Relaxed crystal structures

NpMn2Ge2 (I4/mmm), relaxed in PBE:
{"group": "I4/mmm", "cell": {"a": 3.98, "c": 10.605}, "sites": [["Np", "2a", 0, 0, 0], ["Mn", "4d", 0, 0.5, 0.25], ["Ge", "4e", 0, 0, 0.3803]]}

Li2NpSi2 (I4/mmm), relaxed in PBE:
{"group": "I4/mmm", "cell": {"a": 3.97, "c": 11.329}, "sites": [["Np", "2a", 0, 0, 0], ["Li", "4d", 0, 0.5, 0.25], ["Si", "4e", 0, 0, 0.3974]]}

NpZn2Si2 (I4/mmm), relaxed in PBE:
{"group": "I4/mmm", "cell": {"a": 3.953, "c": 10.928}, "sites": [["Np", "2a", 0, 0, 0], ["Zn", "4d", 0, 0.5, 0.25], ["Si", "4e", 0, 0, 0.3925]]}
